Relaxed structures: P21/m Bi2In4S9(001) on F-43m TbNiSb(110)

2 cells of Bi2In4S9(001) on 3 of TbNiSb(110), with [010] along [1-1-2]; the film is strained by −1.5% and −1.7% in the plane and +1.5% along its normal. The learned potential PET-MAD placed the film on the substrate, for up to three pairs of terminations. DFT then relaxed up to 6 Å on each side of the interface, with the rest of the substrate held and the rest of the film rigid, and the same atoms of each slab alone.

The interface (16 Bi, 32 In, 30 Ni, 72 S, 30 Sb and 30 Tb atoms), relaxed in r2SCAN+rVV10:
210
Lattice="4.466 6.3159 0 -8.932 6.3159 0 0 0 67.2" pbc="T T F"
Tb -2.236 3.202 6.725
Tb 2.23 3.202 6.725
Sb -6.699 6.381 6.665
Sb -2.233 6.381 6.665
Sb 2.233 6.381 6.665
Tb -2.236 9.518 6.725
Ni -0.003 1.513 6.916
Ni -4.47 7.829 6.916
Ni -0.004 7.829 6.916
Sb -4.468 3.17 8.95
Sb -0.002 3.17 8.95
Sb -4.468 9.486 8.95
Ni -2.233 4.714 8.966
Ni 2.233 4.714 8.966
Tb -4.465 6.309 8.973
Tb 0 6.309 8.973
Ni -2.233 11.03 8.966
Tb -4.465 12.625 8.973
Ni 0 1.579 11.198
Tb -2.233 3.158 11.198
Tb 2.233 3.158 11.198
Sb -6.699 6.316 11.198
Sb -2.233 6.316 11.198
Sb 2.233 6.316 11.198
Ni -4.466 7.895 11.198
Ni 0 7.895 11.198
Tb -2.233 9.474 11.198
Tb 0 0 13.431
Sb -4.466 3.158 13.431
Sb 0 3.158 13.431
Ni -6.699 4.737 13.431
Ni -2.233 4.737 13.431
Ni 2.233 4.737 13.431
Tb -4.466 6.316 13.431
Tb 0 6.316 13.431
Sb -4.466 9.474 13.431
Ni 0 1.579 15.664
Tb -2.233 3.158 15.664
Tb 2.233 3.158 15.664
Sb -6.699 6.316 15.664
Sb -2.233 6.316 15.664
Sb 2.233 6.316 15.664
Ni -4.466 7.895 15.664
Ni 0 7.895 15.664
Tb -2.233 9.474 15.664
Tb 0 0 17.897
Sb -4.466 3.158 17.897
Sb 0 3.158 17.897
Ni -6.699 4.737 17.897
Ni -2.233 4.737 17.897
Ni 2.233 4.737 17.897
Tb -4.466 6.316 17.897
Tb 0 6.316 17.897
Sb -4.466 9.474 17.897
Ni 0 1.579 20.13
Tb -2.233 3.158 20.13
Tb 2.233 3.158 20.13
Sb -6.699 6.316 20.13
Sb -2.233 6.316 20.13
Sb 2.233 6.316 20.13
Ni -4.466 7.895 20.13
Ni 0 7.895 20.13
Tb -2.233 9.474 20.13
Sb -4.453 3.158 22.312
Ni -6.685 4.76 22.309
Sb -4.464 9.483 22.338
Tb -0.013 0.009 22.367
Sb -0.022 3.158 22.353
Ni -2.234 4.735 22.361
Ni 2.226 4.745 22.364
Tb -4.445 6.332 22.372
Tb -0.005 6.315 22.402
Sb -6.696 6.326 24.546
Tb -6.697 9.447 24.544
Tb -2.175 9.427 24.472
Ni -0.017 1.603 24.611
Tb -2.317 3.117 24.565
Ni -4.455 7.933 24.611
Sb -2.226 6.29 24.673
Sb 2.235 6.281 24.685
Ni 0.005 7.771 24.728
Ni -6.725 4.771 26.534
Sb -0.079 3.312 26.604
Sb -4.381 9.692 26.611
Ni -2.296 4.75 26.749
Sb -4.548 3.237 26.78
Ni 2.277 4.644 26.892
Tb -4.52 6.439 26.916
Tb -8.799 6.49 26.985
Tb 0.04 6.383 27.197
S -6.616 5.721 28.592
S 2.42 6.338 28.557
S -3.944 8.458 28.747
Bi 1.744 2.776 28.867
In -2.526 5.525 29.187
In -1.416 9.517 29.473
S -0.177 4.344 29.741
Bi -4.7 11.545 30.475
S -3.771 4.051 30.799
S -1.418 7.234 30.807
In -1.729 2.698 31.388
S 0.278 1.215 31.461
In 0.6 5.701 31.716
S -2.621 10.287 31.998
S -5.064 7.333 32.126
S 2.598 4.257 32.161
In -2.859 7.943 32.892
S 1.432 7.594 33.008
S -0.944 4.351 33.064
In -5.425 5.28 33.277
Bi 1.476 2.623 34.873
Bi 3.709 5.78 34.873
S -4.283 4.341 35.217
S -7.08 6.305 35.239
S -2.05 7.499 35.217
S -4.847 9.463 35.239
In -1.811 4.959 35.266
In 0.422 8.117 35.266
S -1.327 2.262 35.658
S 0.907 5.42 35.658
S 1.499 2.622 37.483
S 3.732 5.78 37.483
S -1.689 4.894 37.893
In -6.956 6.244 37.869
S -4.479 6.861 37.917
S 0.544 8.052 37.893
In -4.723 9.402 37.869
S -2.246 10.019 37.917
Bi -1.316 2.259 38.265
Bi 0.917 5.417 38.265
In -3.487 6.139 40.027
In -1.254 9.297 40.027
S -7.867 6.878 40.137
S -5.634 10.036 40.137
S -3.548 3.815 40.838
S -1.315 6.973 40.838
S 0.075 3.655 41.711
S 2.308 6.813 41.711
In -6.743 8.45 41.772
In -4.51 11.608 41.772
S -4.66 7.002 42.157
S -2.427 10.16 42.157
In -4.617 4.584 43.206
In -2.384 7.742 43.206
Bi -1.258 2.252 43.541
Bi 0.975 5.41 43.541
S -8.072 7.018 43.69
S -5.84 10.176 43.69
S -2.249 5.26 44.061
S -0.016 8.418 44.061
S -5.537 5.257 45.511
S -3.304 8.415 45.511
S 0.29 3.495 45.882
S 2.523 6.653 45.882
Bi -6.513 8.267 46.036
Bi -4.28 11.425 46.036
In -3.166 5.936 46.364
In -0.933 9.094 46.364
S -3.124 3.523 47.422
S -0.891 6.681 47.422
In -1.047 2.07 47.798
In 1.186 5.228 47.798
S -7.862 6.868 47.859
S -5.629 10.026 47.859
S -4.239 6.708 48.726
S -2.006 9.866 48.726
S 0.085 3.639 49.436
S 2.318 6.797 49.436
In -4.311 4.389 49.552
In -2.078 7.547 49.552
Bi -6.48 8.248 51.306
Bi -4.247 11.406 51.306
S -3.307 3.65 51.651
In -0.835 4.269 51.699
S -6.103 5.615 51.673
S -1.074 6.808 51.651
In 1.398 7.427 51.699
S -3.87 8.773 51.673
S -0.351 1.572 52.092
S 1.883 4.73 52.092
S -6.457 8.247 53.916
S -4.224 11.405 53.916
S -0.713 4.204 54.327
In -5.98 5.554 54.303
S 1.52 7.362 54.327
In -3.747 8.712 54.303
S -3.503 6.171 54.351
S -1.27 9.329 54.351
Bi -0.34 1.569 54.699
Bi 1.893 4.727 54.699
S -6.175 5.695 56.847
In -3.083 5.864 56.779
S -3.942 8.853 56.847
In -0.85 9.022 56.779
S -2.894 3.364 57.172
S -0.662 6.522 57.172
S 1.173 2.869 57.363
S 3.407 6.027 57.363
In -5.764 7.773 58.434
In -3.531 10.931 58.434
Bi -0.568 1.735 59.037
Bi 1.665 4.893 59.037
S -3.715 6.321 59.307
S -1.482 9.479 59.307
In -3.389 3.72 59.652
In -1.156 6.878 59.652
S -7.534 6.656 60.023
S -5.301 9.814 60.023
S -1.079 4.451 60.533
S 1.154 7.609 60.533

The strained slab of P21/m Bi2In4S9(001) alone (16 Bi, 32 In and 72 S atoms), relaxed in r2SCAN+rVV10:
120
Lattice="4.466 6.3159 0 -8.932 6.3159 0 0 0 44.8" pbc="T T F"
S -6.746 6.081 6.666
S -4.514 9.238 6.665
S -0.276 3.881 7.16
S 1.957 7.039 7.16
In -4.428 6.81 7.528
In -2.196 9.968 7.527
S -4.108 4.217 7.891
S -1.875 7.376 7.891
Bi 1.695 2.485 8.15
Bi 3.928 5.643 8.15
In -2.05 2.767 8.746
In 0.183 5.925 8.746
S -0.05 1.349 9.823
S 2.183 4.507 9.823
S -4.949 7.175 10.006
S -2.716 10.334 10.005
S -1.637 4.843 10.332
S 0.596 8.001 10.332
In -4.761 4.673 10.413
In -2.529 7.832 10.413
Bi 1.447 2.643 12.489
Bi 3.68 5.801 12.489
S -4.313 4.361 12.834
S -2.08 7.519 12.834
In -1.84 4.98 12.882
S -7.109 6.326 12.856
In 0.393 8.138 12.882
S -4.876 9.484 12.856
S -1.356 2.283 13.274
S 0.877 5.441 13.274
S 1.47 2.643 15.099
S 3.703 5.8 15.099
S -1.718 4.915 15.51
In -6.985 6.265 15.486
S -4.509 6.882 15.534
S 0.515 8.073 15.51
In -4.752 9.423 15.486
S -2.276 10.04 15.534
Bi -1.345 2.28 15.882
Bi 0.888 5.438 15.882
In -3.517 6.159 17.644
In -1.284 9.317 17.644
S -7.896 6.899 17.753
S -5.663 10.057 17.753
S -3.577 3.835 18.455
S -1.344 6.993 18.455
S 0.046 3.676 19.327
S 2.279 6.834 19.327
In -6.772 8.471 19.388
In -4.539 11.629 19.388
S -4.689 7.023 19.773
S -2.456 10.181 19.773
In -4.646 4.605 20.822
In -2.413 7.763 20.822
Bi -1.287 2.272 21.157
Bi 0.946 5.43 21.157
S -8.102 7.039 21.306
S -5.869 10.197 21.306
S -2.278 5.281 21.678
S -0.045 8.439 21.678
S -5.566 5.278 23.128
S -3.333 8.436 23.128
S 0.261 3.515 23.498
S 2.494 6.673 23.498
Bi -6.542 8.288 23.652
Bi -4.309 11.446 23.652
In -3.195 5.957 23.98
In -0.962 9.115 23.98
S -3.154 3.544 25.039
S -0.92 6.702 25.039
In -1.076 2.091 25.415
In 1.157 5.249 25.415
S -7.891 6.888 25.476
S -5.658 10.047 25.476
S -4.268 6.729 26.342
S -2.035 9.886 26.342
S 0.056 3.66 27.052
S 2.289 6.818 27.052
In -4.34 4.41 27.169
In -2.107 7.568 27.169
Bi -6.509 8.269 28.923
Bi -4.276 11.427 28.923
S -3.336 3.671 29.268
In -0.864 4.29 29.316
S -6.133 5.636 29.29
S -1.103 6.829 29.268
In 1.369 7.447 29.316
S -3.9 8.794 29.29
S -0.38 1.593 29.708
S 1.853 4.751 29.708
S -6.486 8.268 31.533
S -4.253 11.426 31.533
S -0.742 4.225 31.944
In -6.009 5.575 31.919
S 1.491 7.383 31.944
In -3.776 8.733 31.919
S -3.533 6.192 31.967
S -1.3 9.35 31.967
Bi -0.369 1.59 32.316
Bi 1.864 4.748 32.316
In -3.112 5.885 34.396
In -0.879 9.043 34.396
S -6.204 5.716 34.464
S -3.971 8.874 34.464
S -2.924 3.385 34.789
S -0.691 6.543 34.789
S 1.144 2.89 34.979
S 3.377 6.048 34.979
In -5.793 7.794 36.051
In -3.56 10.952 36.051
Bi -0.597 1.756 36.654
Bi 1.636 4.914 36.654
S -3.744 6.342 36.924
S -1.511 9.5 36.924
In -3.418 3.741 37.269
In -1.185 6.899 37.269
S -7.563 6.677 37.64
S -5.33 9.835 37.64
S -1.109 4.472 38.15
S 1.125 7.63 38.15

The interface (16 Bi, 32 In, 30 Ni, 72 S, 30 Sb and 30 Tb atoms), relaxed in r2SCAN+rVV10:
210
Lattice="4.466 6.3159 0 -8.932 6.3159 0 0 0 71.68" pbc="T T F"
Sb -6.699 6.381 6.724
Sb -2.233 6.381 6.724
Sb 2.233 6.381 6.724
Tb -2.236 3.202 6.785
Tb 2.23 3.202 6.785
Tb -2.236 9.518 6.785
Ni -0.003 1.513 6.975
Ni -4.47 7.829 6.975
Ni -0.004 7.829 6.975
Sb -4.468 3.17 9.009
Sb -0.002 3.17 9.009
Ni -2.233 4.714 9.026
Ni 2.233 4.714 9.026
Tb -4.465 6.309 9.032
Tb 0 6.309 9.032
Sb -4.468 9.486 9.009
Ni -2.233 11.03 9.026
Tb -4.465 12.625 9.032
Ni 0 1.579 11.258
Tb -2.233 3.158 11.258
Tb 2.233 3.158 11.258
Sb -6.699 6.316 11.258
Sb -2.233 6.316 11.258
Sb 2.233 6.316 11.258
Ni -4.466 7.895 11.258
Ni 0 7.895 11.258
Tb -2.233 9.474 11.258
Tb 0 0 13.491
Sb -4.466 3.158 13.491
Sb 0 3.158 13.491
Ni -6.699 4.737 13.491
Ni -2.233 4.737 13.491
Ni 2.233 4.737 13.491
Tb -4.466 6.316 13.491
Tb 0 6.316 13.491
Sb -4.466 9.474 13.491
Ni 0 1.579 15.724
Tb -2.233 3.158 15.724
Tb 2.233 3.158 15.724
Sb -6.699 6.316 15.724
Sb -2.233 6.316 15.724
Sb 2.233 6.316 15.724
Ni -4.466 7.895 15.724
Ni 0 7.895 15.724
Tb -2.233 9.474 15.724
Tb 0 0 17.957
Sb -4.466 3.158 17.957
Sb 0 3.158 17.957
Ni -6.699 4.737 17.957
Ni -2.233 4.737 17.957
Ni 2.233 4.737 17.957
Tb -4.466 6.316 17.957
Tb 0 6.316 17.957
Sb -4.466 9.474 17.957
Ni 0 1.579 20.19
Tb -2.233 3.158 20.19
Tb 2.233 3.158 20.19
Sb -6.699 6.316 20.19
Sb -2.233 6.316 20.19
Sb 2.233 6.316 20.19
Ni -4.466 7.895 20.19
Ni 0 7.895 20.19
Tb -2.233 9.474 20.19
Sb -4.46 3.161 22.396
Sb 0.004 3.153 22.374
Ni -6.695 4.747 22.424
Ni 2.231 4.748 22.4
Ni -2.232 4.756 22.393
Tb -8.916 6.311 22.444
Tb -0.011 6.327 22.438
Sb -4.471 9.464 22.41
Tb -4.471 6.324 22.457
Tb 2.185 3.113 24.571
Tb -2.175 3.161 24.564
Sb 2.242 6.31 24.648
Tb -2.224 9.466 24.593
Ni 0.003 1.5 24.704
Sb -2.262 6.366 24.744
Ni -4.482 7.865 24.726
Ni 0.027 7.917 24.657
Sb -6.683 6.284 24.769
Sb -4.324 3.355 26.686
Ni -2.169 4.712 26.675
Ni 2.194 4.702 26.693
Sb -4.526 9.602 26.716
Sb -0.05 3.226 26.845
Ni -2.211 10.931 26.92
Tb 0.082 6.401 26.96
Tb -0.104 0.118 27.18
Tb -4.427 6.475 27.402
Bi -1.891 8.668 28.414
S -6.805 6.223 28.581
S 2.139 5.968 28.678
Bi 2.228 3.209 28.858
S -3.605 6.388 29.987
S -1.062 9.223 30.712
In -5.849 5.425 31.202
S -3.989 10.994 31.4
S -6.136 7.968 31.589
In -3.535 8.467 31.578
S -5.029 4.758 33.534
S -2.565 7.678 33.642
In -4.791 11.614 33.629
In -7.086 8.516 33.751
S -0.372 1.351 34.306
S 1.888 4.577 34.328
S 0.569 7.892 35.25
In -1.513 9.382 35.211
S -1.674 4.698 35.256
In -3.792 6.156 35.264
S -3.623 10.797 35.7
S -5.852 7.665 35.753
In -8.199 6.938 36.725
In -5.966 10.096 36.725
Bi -2.585 3.011 37.06
Bi -0.352 6.169 37.06
S -4.752 4.491 37.209
S -2.519 7.649 37.209
S 0.582 3.08 37.58
S 2.815 6.238 37.58
S -7.257 6.295 39.03
S -5.024 9.453 39.03
S -1.929 4.885 39.401
S 0.304 8.043 39.401
Bi -4.094 6.378 39.555
Bi -1.861 9.536 39.555
In 1.525 2.44 39.883
In 3.758 5.598 39.883
S -0.764 1.675 40.941
S 1.469 4.833 40.941
In -2.826 3.15 41.318
In -0.593 6.308 41.318
S -4.963 4.639 41.378
S -2.73 7.797 41.378
S -6.322 8.002 42.245
S -4.089 11.16 42.245
S -1.724 4.74 42.955
S 0.509 7.898 42.955
In 0.448 0.846 43.071
In 2.681 4.004 43.071
Bi -4.123 6.403 44.826
Bi -1.89 9.561 44.826
S -0.583 1.545 45.17
In -0.824 4.083 45.218
S 1.65 4.703 45.17
S -6.731 5.88 45.192
In 1.409 7.241 45.218
S -4.498 9.038 45.192
S -3.528 3.64 45.611
S -1.295 6.798 45.611
S -4.131 6.424 47.435
S -1.898 9.582 47.435
S -0.926 4.176 47.846
In -6.829 5.976 47.822
S 1.307 7.334 47.846
In -4.596 9.134 47.822
S -7.073 8.517 47.87
S -4.84 11.675 47.87
Bi -3.534 3.649 48.218
Bi -1.301 6.807 48.218
In 0.847 2.895 49.98
In 3.08 6.053 49.98
S -5.928 5.329 50.089
S -3.695 8.487 50.089
S -1.324 2.064 50.791
S 0.909 5.222 50.791
S -2.682 5.426 51.664
In -4.821 6.913 51.724
S -0.449 8.584 51.664
In -2.588 10.071 51.724
S -6.88 8.393 52.11
S -4.647 11.551 52.11
In -0.243 1.312 53.159
In 1.99 4.47 53.159
Bi -3.561 3.701 53.493
Bi -1.328 6.859 53.493
S -5.728 5.181 53.643
S -3.495 8.339 53.643
S -0.394 3.77 54.014
S 1.839 6.928 54.014
S -8.233 6.985 55.464
S -6 10.143 55.464
S -2.905 5.575 55.835
S -0.672 8.733 55.835
Bi -5.07 7.068 55.988
Bi -2.837 10.226 55.988
In 0.549 3.131 56.317
In 2.782 6.288 56.317
S -1.74 2.366 57.375
S 0.493 5.524 57.375
In -3.834 3.856 57.794
S -5.945 5.332 57.787
In -1.601 7.014 57.794
S -3.712 8.49 57.787
S -7.238 8.632 58.701
S -5.005 11.79 58.701
In -0.514 1.509 59.397
In 1.719 4.667 59.397
S -2.71 5.428 59.45
S -0.477 8.586 59.45
S -1.392 2.122 61.573
In -1.687 4.7 61.589
S 0.841 5.28 61.573
In 0.546 7.858 61.589
S -4.118 4.053 62.558
S -1.885 7.211 62.558
S -0.979 4.205 64.558
S 1.254 7.362 64.558
Bi -3.453 3.585 64.921
Bi -1.22 6.743 64.921

The strained slab of P21/m Bi2In4S9(001) alone (16 Bi, 32 In and 72 S atoms), relaxed in r2SCAN+rVV10:
120
Lattice="4.466 6.3159 0 -8.932 6.3159 0 0 0 50.4" pbc="T T F"
Bi -4.125 6.455 6.799
Bi -1.892 9.613 6.802
S -6.612 5.846 7.089
S -4.38 9.003 7.089
S -3.485 6.004 9.16
S -1.249 9.161 9.162
S -6.207 7.925 10.141
S -3.976 11.084 10.141
In -5.915 5.351 10.153
In -3.681 8.51 10.153
S -4.884 4.617 12.262
S -2.651 7.775 12.262
In -7.041 8.511 12.355
In -4.809 11.669 12.355
S -0.341 1.405 12.999
S 1.892 4.562 12.999
S -1.661 4.727 13.924
In -3.766 6.192 13.93
S 0.572 7.886 13.924
In -1.533 9.35 13.93
S -5.842 7.665 14.39
S -3.609 10.823 14.39
In -8.185 6.95 15.398
In -5.952 10.107 15.398
Bi -2.572 3.023 15.732
Bi -0.339 6.181 15.732
S -4.739 4.503 15.882
S -2.506 7.66 15.882
S 0.595 3.091 16.253
S 2.828 6.249 16.253
S -7.244 6.306 17.703
S -5.011 9.464 17.703
S -1.916 4.896 18.073
S 0.317 8.054 18.073
Bi -4.081 6.39 18.227
Bi -1.848 9.548 18.227
In 1.538 2.452 18.556
In 3.771 5.61 18.556
S -0.751 1.687 19.614
S 1.482 4.845 19.614
In -2.813 3.161 19.99
In -0.58 6.319 19.99
S -4.95 4.651 20.051
S -2.717 7.809 20.051
S -6.309 8.014 20.918
S -4.076 11.172 20.918
S -1.711 4.751 21.628
S 0.522 7.909 21.628
In 0.461 0.857 21.744
In 2.694 4.015 21.744
Bi -4.109 6.414 23.498
Bi -1.876 9.572 23.498
S -0.57 1.557 23.843
S 1.663 4.715 23.843
In -0.811 4.094 23.891
S -6.717 5.891 23.865
In 1.422 7.252 23.891
S -4.484 9.049 23.865
S -3.515 3.652 24.283
S -1.282 6.81 24.283
S -4.118 6.436 26.108
S -1.885 9.594 26.108
S -0.912 4.187 26.519
In -6.816 5.988 26.495
S 1.321 7.345 26.519
S -7.06 8.528 26.543
In -4.583 9.146 26.495
S -4.827 11.686 26.543
Bi -3.521 3.661 26.891
Bi -1.288 6.819 26.891
In 0.86 2.907 28.652
In 3.093 6.065 28.652
S -5.915 5.34 28.762
S -3.682 8.498 28.762
S -1.311 2.075 29.464
S 0.922 5.233 29.464
S -2.669 5.438 30.336
S -0.436 8.596 30.336
In -4.807 6.924 30.397
In -2.574 10.082 30.397
S -6.867 8.405 30.782
S -4.634 11.563 30.782
In -0.229 1.324 31.831
In 2.004 4.482 31.831
Bi -3.548 3.713 32.166
Bi -1.315 6.871 32.166
S -5.715 5.193 32.316
S -3.482 8.351 32.316
S -0.381 3.781 32.687
S 1.852 6.939 32.687
S -8.22 6.996 34.136
S -5.987 10.154 34.136
S -2.892 5.587 34.507
S -0.659 8.744 34.507
Bi -5.057 7.08 34.661
Bi -2.824 10.238 34.661
In 0.562 3.142 34.989
In 2.795 6.3 34.989
S -1.727 2.377 36.047
S 0.506 5.535 36.047
In -3.821 3.868 36.467
S -5.932 5.343 36.459
In -1.588 7.026 36.467
S -3.699 8.501 36.459
S -7.224 8.643 37.374
S -4.991 11.801 37.374
In -0.501 1.521 38.07
In 1.732 4.679 38.07
S -2.697 5.439 38.122
S -0.464 8.597 38.122
S -1.378 2.133 40.246
S 0.855 5.291 40.246
In -1.674 4.711 40.261
In 0.559 7.869 40.261
S -4.105 4.065 41.231
S -1.872 7.223 41.231
S -0.966 4.216 43.231
S 1.267 7.374 43.231
Bi -3.44 3.596 43.594
Bi -1.207 6.754 43.594

The interface (16 Bi, 32 In, 30 Ni, 72 S, 30 Sb and 30 Tb atoms), relaxed in r2SCAN+rVV10:
210
Lattice="4.466 6.3159 0 -8.932 6.3159 0 0 0 67.2" pbc="T T F"
Sb -6.699 6.381 6.521
Sb -2.233 6.381 6.521
Sb 2.233 6.381 6.521
Tb -2.236 3.202 6.582
Tb 2.23 3.202 6.582
Tb -2.236 9.518 6.582
Ni -0.003 1.513 6.773
Ni -4.47 7.829 6.773
Ni -0.004 7.829 6.773
Sb -4.468 3.17 8.807
Sb -0.002 3.17 8.807
Ni -2.233 4.714 8.823
Ni 2.233 4.714 8.823
Tb -4.465 6.309 8.83
Tb 0 6.309 8.83
Sb -4.468 9.486 8.807
Ni -2.233 11.03 8.823
Tb -4.465 12.625 8.83
Ni 0 1.579 11.055
Tb -2.233 3.158 11.055
Tb 2.233 3.158 11.055
Sb -6.699 6.316 11.055
Sb -2.233 6.316 11.055
Sb 2.233 6.316 11.055
Ni -4.466 7.895 11.055
Ni 0 7.895 11.055
Tb -2.233 9.474 11.055
Tb 0 0 13.288
Sb -4.466 3.158 13.288
Sb 0 3.158 13.288
Ni -6.699 4.737 13.288
Ni -2.233 4.737 13.288
Ni 2.233 4.737 13.288
Tb -4.466 6.316 13.288
Tb 0 6.316 13.288
Sb -4.466 9.474 13.288
Ni 0 1.579 15.521
Tb -2.233 3.158 15.521
Tb 2.233 3.158 15.521
Sb -6.699 6.316 15.521
Sb -2.233 6.316 15.521
Sb 2.233 6.316 15.521
Ni -4.466 7.895 15.521
Ni 0 7.895 15.521
Tb -2.233 9.474 15.521
Tb 0 0 17.754
Sb -4.466 3.158 17.754
Sb 0 3.158 17.754
Ni -6.699 4.737 17.754
Ni -2.233 4.737 17.754
Ni 2.233 4.737 17.754
Tb -4.466 6.316 17.754
Tb 0 6.316 17.754
Sb -4.466 9.474 17.754
Ni 0 1.579 19.987
Tb -2.233 3.158 19.987
Tb 2.233 3.158 19.987
Sb -6.699 6.316 19.987
Sb -2.233 6.316 19.987
Sb 2.233 6.316 19.987
Ni -4.466 7.895 19.987
Ni 0 7.895 19.987
Tb -2.233 9.474 19.987
Sb 0.01 3.158 22.207
Ni -6.717 4.749 22.193
Ni -2.216 4.735 22.201
Ni 2.234 4.742 22.214
Tb -4.455 6.296 22.215
Tb 0.008 6.315 22.238
Tb 4.437 6.323 22.242
Sb -4.471 9.466 22.174
Sb -0.001 9.458 22.2
Tb -2.232 3.121 24.378
Sb -6.76 6.289 24.431
Ni -4.471 7.865 24.377
Tb -6.659 9.444 24.413
Tb -2.255 9.438 24.378
Sb -2.182 6.308 24.494
Sb 2.212 6.298 24.55
Ni 0.013 7.833 24.496
Ni -0.004 1.583 24.575
Sb -4.404 3.274 26.469
Sb -0.026 3.413 26.506
Ni 2.225 4.701 26.63
Ni -2.147 4.834 26.605
Tb -4.611 6.435 26.598
Sb -4.443 9.466 26.608
Ni -2.268 10.986 26.58
Tb -8.886 6.337 26.863
Tb 0.106 6.439 27.122
S -6.558 5.804 28.575
S 2.317 5.425 28.756
Bi -2.828 5.784 28.942
S 0.07 1.971 28.964
Bi -1.339 9.534 29.103
In 2.132 3.054 29.846
S -3.11 3.379 29.851
S -0.67 6.785 29.896
S -4.266 9.426 30.079
In -4.329 12.125 30.077
S -3.796 6.515 32.02
S -1.487 10.008 32.067
In -3.309 3.716 32.342
S -6.84 8.681 32.32
S -0.774 4.266 32.527
In -1.059 6.762 32.501
S -4.381 12.066 32.536
S 1.419 7.47 32.568
Bi -4.271 9.317 32.69
Bi -6.045 5.972 33.376
In 0.363 3.689 34.612
In 2.596 6.847 34.612
S -4.027 4.414 34.722
S -1.794 7.572 34.722
S 0.301 1.363 35.423
S 2.534 4.521 35.423
S -5.04 7.474 36.296
S -2.807 10.632 36.296
In -2.902 5.988 36.357
In -0.669 9.146 36.357
S -0.843 4.507 36.742
S 1.39 7.665 36.742
In -0.781 2.114 37.791
In 1.452 5.272 37.791
Bi -6.394 6.041 38.126
Bi -4.162 9.199 38.126
S -4.228 4.561 38.275
S -1.995 7.719 38.275
S 1.604 2.815 38.646
S 3.837 5.973 38.646
S -1.723 2.758 40.096
S 0.511 5.916 40.096
S -4.817 7.325 40.467
S -2.584 10.483 40.467
Bi -2.652 5.832 40.621
Bi -0.419 8.99 40.621
In 0.661 3.454 40.949
In 2.894 6.612 40.949
S 0.717 1.061 42.007
S 2.95 4.219 42.007
S -4.016 4.413 42.444
In -6.153 5.902 42.383
S -1.783 7.571 42.444
In -3.92 9.06 42.383
S -0.424 4.208 43.311
S 1.809 7.366 43.311
S -5.022 7.47 44.021
S -2.789 10.628 44.021
In -0.495 1.891 44.137
In 1.738 5.049 44.137
Bi -2.624 5.807 45.891
Bi -0.391 8.965 45.891
S 0.536 1.191 46.236
S 2.769 4.349 46.236
S -2.249 3.172 46.258
S -0.016 6.33 46.258
In -5.922 8.128 46.284
In -3.689 11.286 46.284
S -5.451 5.412 46.677
S -3.218 8.57 46.677
S -2.615 5.786 48.501
S -0.382 8.944 48.501
In -2.15 3.076 48.888
S 0.327 3.694 48.936
In 0.083 6.234 48.888
S 2.56 6.852 48.936
S -5.821 8.034 48.912
S -3.588 11.192 48.912
Bi -5.445 5.403 49.284
Bi -3.212 8.561 49.284
In 1.339 2.999 51.046
In 3.572 6.157 51.046
S -3.051 3.723 51.155
S -0.818 6.881 51.155
S -7.655 6.989 51.857
S -5.422 10.146 51.857
S -4.064 6.784 52.73
S -1.831 9.942 52.73
In -1.926 5.297 52.79
In 0.307 8.455 52.79
S 0.133 3.817 53.176
S 2.366 6.975 53.176
In 0.195 1.424 54.224
In 2.428 4.582 54.224
Bi -5.419 5.351 54.559
Bi -3.186 8.509 54.559
S -3.252 3.871 54.709
S -1.019 7.029 54.709
S -6.352 8.441 55.08
S -4.119 11.598 55.08
S -0.769 1.991 56.672
S 1.464 5.149 56.672
S -3.784 6.655 56.842
S -1.551 9.813 56.842
Bi -1.667 5.24 57.044
Bi 0.566 8.398 57.044
In 1.602 2.659 57.398
In 3.835 5.817 57.398
S -6.989 6.503 57.908
S -4.756 9.661 57.908
S -3.02 3.859 58.918
S -0.787 7.017 58.918
In -4.756 5.72 59.048
In -2.523 8.878 59.048
S 0.962 2.657 60.277
S 3.195 5.815 60.277
In -7.858 6.474 60.263
In -5.625 9.632 60.263
S -6.332 4.509 60.707
S -4.099 7.667 60.707
